Relaxed surfaces of Ag2CdSnS4 (I-42m)

Miller indices refer to the conventional cell with roughly a = 5.7 Å, c = 12.1 Å. A slab's termination, or an adsorbate's site, needn't be the most stable one. Unless it was free, the lattice is the bulk crystal's, which may come from another functional.

A (321) slab (28 Ag, 14 Cd, 56 S and 14 Sn atoms), relaxed in r2SCAN+rVV10 with the first 42 atoms held:
112
Lattice="14.3694 0 0 3.0499 17.1689 0 0 0 25.3766" pbc="T T F"
Sn 7.578 9.733 10.728
Sn 14.762 9.733 10.728
S 5.294 10.501 10.914
S 12.479 10.501 10.914
Ag 1.328 2.771 11.12
Ag 8.513 2.771 11.12
S 6.117 3.579 11.232
S 13.302 3.579 11.232
Cd 5.314 12.977 11.512
Cd 12.498 12.977 11.512
S 2.94 13.875 11.729
S 10.125 13.875 11.729
Ag 6.249 6.015 11.904
Ag 13.434 6.015 11.904
S 3.854 6.785 12.173
S 11.038 6.785 12.173
Sn 3.05 16.222 12.296
Sn 10.235 16.222 12.296
S 7.951 16.99 12.482
S 15.136 16.99 12.482
Ag 3.985 9.259 12.688
Ag 11.17 9.259 12.688
S 8.774 10.067 12.8
S 15.959 10.067 12.8
Cd 4.921 2.297 13.08
Cd 12.105 2.297 13.08
S 2.547 3.195 13.297
S 9.732 3.195 13.297
Ag 8.906 12.504 13.472
Ag 16.091 12.504 13.472
S 6.51 13.273 13.742
S 13.695 13.273 13.742
Sn 2.657 5.541 13.864
Sn 9.842 5.541 13.864
S 7.558 6.309 14.05
S 14.743 6.309 14.05
Ag 6.642 15.748 14.256
Ag 13.827 15.748 14.256
S 4.246 16.556 14.368
S 11.431 16.556 14.368
Cd 7.578 8.786 14.648
Cd 14.762 8.786 14.648
S 13.068 4.752 7.536
S 6.238 4.894 7.627
S 3.468 7.601 7.749
S 10.163 14.749 7.661
S 2.98 14.762 7.651
S 10.591 7.605 7.796
Sn 4.82 13.194 8.058
Sn 11.981 13.153 8.053
Ag 0.877 4.273 8.237
S 4.851 1.074 8.299
S 11.966 1.013 8.363
Ag 5.587 7.09 8.633
Ag 12.734 7.067 8.651
Cd 9.916 16.908 8.794
Cd 17.069 16.902 8.816
Sn 5.135 3.375 9.022
S 8.923 10.83 9.094
S 16.12 10.804 9.08
Sn 12.014 3.306 9.162
Ag 3.914 9.423 9.194
Ag 11.074 9.418 9.227
S 9.706 3.912 9.256
Ag 8.904 13.316 9.344
Ag 16.131 13.289 9.322
S 2.816 4 9.525
S 13.689 14.184 9.633
S 6.489 14.254 9.659
Cd 9.818 6.358 9.833
Cd 2.702 6.522 9.879
Ag 13.966 16.655 10.068
Ag 6.866 16.751 10.075
S 7.446 7.385 10.183
S 14.633 7.38 10.159
S 1.281 0.26 10.652
S 8.466 0.261 10.663
S 5.1 9.67 14.939
S 12.323 9.658 14.895
Ag 1.534 1.835 15.211
Ag 8.574 1.878 15.24
S 6.144 2.686 15.32
S 13.241 2.597 15.422
Sn 5.275 12.031 15.434
Sn 12.583 12 15.527
S 10.26 12.848 15.638
S 3.056 13.045 15.627
Cd 16.773 15.537 15.68
S 3.994 5.94 15.84
Cd 9.769 15.309 15.755
S 11.132 5.852 15.891
Ag 6.529 5.053 16.039
Ag 13.69 5.069 16.028
Ag 3.295 8.407 16.047
Ag 10.56 8.386 16.042
Sn 11.274 1.482 16.244
S 7.763 16.484 16.507
S 14.657 16.297 16.709
Ag 8.42 11.889 16.784
Ag 15.604 12.118 16.775
S 15.484 8.408 17.129
S 8.349 8.475 17.097
Cd 2.226 4.742 17.227
Cd 9.252 4.834 17.216
Ag 6.89 14.424 17.247
S 2.583 2.331 17.415
Sn 5.083 1.809 17.487
S 9.54 2.37 17.652
S 13.463 12.149 17.689
S 6.214 12.175 17.658
S 14.909 6.488 17.804
S 7.627 6.617 17.816
